Relaxed surfaces of LuNCa2O2 (I4/mmm)

Miller indices refer to the conventional cell with roughly a = 3.4 Å, c = 14.4 Å. A slab's termination, or an adsorbate's site, needn't be the most stable one. Unless it was free, the lattice is the bulk crystal's, which may come from another functional.

A (001) slab (4 Ca, 2 Lu, 2 N and 4 O atoms), relaxed in r2SCAN:
12
Lattice="3.3668 0 0 0 3.3668 0 0 0 27.247" pbc="T T F"
Ca 0 0 7.648
O 1.683 1.683 7.729
N 0 0 10.013
Lu 1.683 1.683 10.019
Ca 0 0 12.421
O 1.683 1.683 12.375
Ca 1.683 1.683 14.826
O 0 0 14.872
Lu 0 0 17.228
N 1.683 1.683 17.234
O 0 0 19.518
Ca 1.683 1.683 19.599
